Relaxed structures: P63/mmc Zr(10-10) on I41/amd YSi2(103)

9 cells of Zr(10-10) on 4 of YSi2(103), with [1-210] along [3-1-1]; the film is strained by +0.4% and −1.1% in the plane and +0.6% along its normal. The learned potential PET-MAD placed the film on the substrate, for up to three pairs of terminations. DFT then relaxed up to 6 Å on each side of the interface, with the rest of the substrate held and the rest of the film rigid, and the same atoms of each slab alone.

The interface (Si64Y32Zr90), relaxed in r2SCAN+rVV10:
186
Lattice="1.9764 9.4018 0 -15.8109 0 0 0 0 38.4" pbc="T T F"
Si -11.865 4.581 6.847
Si -7.912 4.581 6.847
Si -3.96 4.581 6.847
Si -0.007 4.581 6.847
Si -11.858 8.677 7.409
Si -7.906 8.677 7.409
Si -3.953 8.677 7.409
Si 0 8.677 7.409
Y -13.839 2.514 7.692
Y -9.886 2.514 7.692
Y -5.933 2.514 7.692
Y -1.98 2.514 7.692
Si -11.856 0.244 8.243
Si -7.904 0.244 8.243
Si -3.951 0.244 8.243
Si 0.002 0.244 8.243
Y -13.841 6.438 8.306
Y -9.888 6.438 8.306
Y -5.935 6.438 8.306
Y -1.983 6.438 8.306
Si -11.861 4.231 9.107
Si -7.908 4.231 9.107
Si -3.955 4.231 9.107
Si -0.003 4.231 9.107
Si -11.864 1.964 9.871
Si -7.911 1.964 9.871
Si -3.958 1.964 9.871
Si -0.006 1.964 9.871
Si -11.861 5.987 10.64
Si -7.908 5.987 10.64
Si -3.956 5.987 10.64
Si -0.003 5.987 10.64
Y -11.861 9.13 10.62
Y -7.908 9.13 10.62
Y -3.955 9.13 10.62
Y -0.003 9.13 10.62
Y -13.837 3.791 11.418
Y -9.884 3.791 11.418
Y -5.931 3.791 11.418
Y -1.978 3.791 11.418
Si -13.837 6.949 11.382
Si -9.884 6.949 11.382
Si -5.931 6.949 11.382
Si -1.979 6.949 11.382
Si -11.858 1.563 12.139
Si -7.905 1.563 12.139
Si -3.953 1.563 12.139
Si 0 1.563 12.139
Si -13.835 8.747 12.883
Si -9.882 8.747 12.883
Si -5.929 8.747 12.883
Si -1.976 8.747 12.883
Si -11.878 3.4 13.648
Si -0.008 3.414 13.641
Y -11.864 6.539 13.614
Y -7.918 6.549 13.634
Y -3.959 6.561 13.608
Y 0.006 6.562 13.601
Si -7.904 3.357 13.701
Si -3.951 3.409 13.659
Y -13.824 1.221 14.381
Y -9.931 1.183 14.38
Y -5.893 1.227 14.409
Si -9.896 4.341 14.408
Si -13.846 4.353 14.425
Si -5.921 4.37 14.44
Si -1.97 4.354 14.449
Y -1.962 1.257 14.454
Si -9.956 8.409 15.156
Si -13.822 8.469 15.196
Si -5.939 8.555 15.205
Si -1.93 8.616 15.23
Si -1.928 6.315 15.753
Si -9.934 6.141 15.883
Si -13.845 6.206 15.858
Si -5.889 6.196 15.902
Y -7.895 4.057 16.63
Si -11.896 0.751 16.729
Si -0.004 0.862 16.737
Y -11.86 3.91 16.686
Y -3.964 3.922 16.689
Y -0.034 3.967 16.692
Si -3.966 0.913 17.029
Y -7.934 7.858 17.169
Y -3.985 7.981 17.182
Y -11.835 7.918 17.307
Y 0.072 8.034 17.374
Si -9.911 1.62 17.509
Si -13.803 1.888 17.493
Si -1.809 1.786 18.019
Si -6.243 2.089 17.989
Si -1.908 5.97 18.005
Si -13.898 5.76 18.138
Si -7.924 0.405 18.207
Si -9.941 5.687 18.182
Si -5.854 5.841 18.247
Zr -15.231 0.765 19.5
Zr -9.133 2.988 19.637
Zr -14.093 3.627 19.65
Zr -12.079 1.564 19.674
Zr -4.012 1.788 19.675
Zr -2.437 8.104 19.831
Zr -3.475 5.136 19.872
Zr -8.098 6.135 19.975
Zr -7.804 9.248 20.054
Zr -6.177 3.933 20.18
Zr -0.32 5.932 20.17
Zr -13.448 7.341 20.159
Zr -11.497 4.966 20.3
Zr -1.18 3.047 20.469
Zr -5.375 7.422 20.482
Zr -10.524 7.953 20.491
Zr -6.887 1.02 20.596
Zr 0.051 9.26 20.731
Zr -9.492 1.48 22.416
Zr -14.438 2.353 22.4
Zr -3.76 3.394 22.386
Zr -8.754 4.494 22.377
Zr -13.865 5.461 22.448
Zr -2.912 6.6 22.446
Zr -4.42 0.318 22.526
Zr -13.109 8.84 22.53
Zr -8.032 7.634 22.568
Zr -12.223 0.274 23.235
Zr -11.651 3.473 23.196
Zr -5.835 5.589 23.177
Zr -10.988 6.547 23.213
Zr -0.865 4.465 23.303
Zr -0.137 7.629 23.318
Zr -1.514 1.415 23.35
Zr -6.575 2.46 23.362
Zr -5.233 8.728 23.366
Zr -14.784 0.864 25.198
Zr -4.024 1.909 25.198
Zr -9.075 2.953 25.198
Zr -14.126 3.998 25.198
Zr -3.365 5.043 25.198
Zr -8.416 6.087 25.198
Zr -13.467 7.132 25.198
Zr -2.707 8.177 25.198
Zr -7.757 9.221 25.198
Zr -6.877 0.869 26.164
Zr -11.927 1.913 26.164
Zr -1.167 2.958 26.164
Zr -6.218 4.003 26.164
Zr -11.268 5.047 26.164
Zr -0.508 6.092 26.164
Zr -5.559 7.136 26.164
Zr -10.61 8.181 26.164
Zr 0.151 9.226 26.164
Zr -4.357 0.34 27.997
Zr -9.407 1.384 27.997
Zr -14.458 2.429 27.997
Zr -3.698 3.474 27.997
Zr -8.748 4.518 27.997
Zr -13.799 5.563 27.997
Zr -3.039 6.608 27.997
Zr -8.09 7.652 27.997
Zr -13.14 8.697 27.997
Zr -12.26 0.342 28.945
Zr -1.5 1.386 28.945
Zr -6.55 2.431 28.945
Zr -11.601 3.476 28.945
Zr -0.841 4.52 28.945
Zr -5.892 5.565 28.945
Zr -10.942 6.609 28.945
Zr -0.182 7.654 28.945
Zr -5.233 8.699 28.945
Zr -14.786 0.85 30.725
Zr -4.026 1.895 30.725
Zr -9.076 2.939 30.725
Zr -14.127 3.984 30.725
Zr -3.367 5.029 30.725
Zr -8.417 6.073 30.725
Zr -13.468 7.118 30.725
Zr -2.708 8.163 30.725
Zr -7.759 9.207 30.725
Zr -6.88 0.858 31.644
Zr -11.931 1.903 31.644
Zr -1.171 2.948 31.644
Zr -6.221 3.992 31.644
Zr -11.272 5.037 31.644
Zr -0.512 6.082 31.644
Zr -5.562 7.126 31.644
Zr -10.613 8.171 31.644
Zr 0.147 9.216 31.644

The strained slab of P63/mmc Zr(10-10) alone (Zr90), relaxed in r2SCAN+rVV10:
90
Lattice="1.9764 9.4018 0 -15.8109 0 0 0 0 25.6" pbc="T T F"
Zr -14.888 0.908 6.782
Zr -4.131 1.952 6.786
Zr -9.182 2.998 6.782
Zr -14.232 4.045 6.783
Zr -3.469 5.087 6.784
Zr -8.522 6.133 6.783
Zr -13.573 7.176 6.781
Zr -2.812 8.222 6.778
Zr -7.86 9.266 6.781
Zr -6.979 0.909 7.704
Zr -12.031 1.954 7.703
Zr -1.269 2.998 7.702
Zr -6.32 4.043 7.703
Zr -11.369 5.087 7.702
Zr -0.611 6.132 7.703
Zr -5.662 7.176 7.703
Zr -10.712 8.221 7.702
Zr 0.048 9.265 7.702
Zr -4.452 0.384 9.504
Zr -9.504 1.429 9.506
Zr -14.554 2.473 9.503
Zr -3.793 3.519 9.506
Zr -8.843 4.562 9.505
Zr -13.894 5.608 9.504
Zr -3.135 6.652 9.504
Zr -8.186 7.697 9.504
Zr -13.236 8.741 9.505
Zr -12.357 0.385 10.489
Zr -1.596 1.429 10.489
Zr -6.646 2.474 10.489
Zr -11.698 3.519 10.489
Zr -0.936 4.564 10.489
Zr -5.988 5.609 10.489
Zr -11.039 6.653 10.489
Zr -0.279 7.697 10.489
Zr -5.329 8.742 10.489
Zr -14.882 0.904 12.324
Zr -4.122 1.949 12.324
Zr -9.172 2.994 12.324
Zr -14.223 4.038 12.324
Zr -3.463 5.083 12.324
Zr -8.514 6.127 12.324
Zr -13.564 7.172 12.324
Zr -2.804 8.217 12.324
Zr -7.855 9.261 12.324
Zr -6.974 0.909 13.291
Zr -12.025 1.953 13.291
Zr -1.265 2.998 13.291
Zr -6.315 4.043 13.291
Zr -11.366 5.087 13.291
Zr -0.606 6.132 13.291
Zr -5.657 7.177 13.291
Zr -10.707 8.221 13.291
Zr 0.053 9.266 13.291
Zr -4.454 0.38 15.124
Zr -9.505 1.425 15.124
Zr -14.556 2.469 15.124
Zr -3.796 3.514 15.124
Zr -8.846 4.559 15.124
Zr -13.897 5.603 15.124
Zr -3.137 6.648 15.124
Zr -8.188 7.692 15.124
Zr -13.238 8.737 15.124
Zr -12.358 0.382 16.072
Zr -1.597 1.427 16.072
Zr -6.648 2.471 16.072
Zr -11.699 3.516 16.072
Zr -0.939 4.56 16.072
Zr -5.989 5.605 16.072
Zr -11.04 6.65 16.072
Zr -0.28 7.694 16.072
Zr -5.33 8.739 16.072
Zr -14.883 0.89 17.852
Zr -4.123 1.935 17.852
Zr -9.174 2.98 17.852
Zr -14.225 4.024 17.852
Zr -3.464 5.069 17.852
Zr -8.515 6.114 17.852
Zr -13.566 7.158 17.852
Zr -2.806 8.203 17.852
Zr -7.856 9.248 17.852
Zr -6.978 0.898 18.771
Zr -12.028 1.943 18.771
Zr -1.268 2.988 18.771
Zr -6.319 4.032 18.771
Zr -11.37 5.077 18.771
Zr -0.609 6.122 18.771
Zr -5.66 7.166 18.771
Zr -10.711 8.211 18.771
Zr 0.049 9.256 18.771
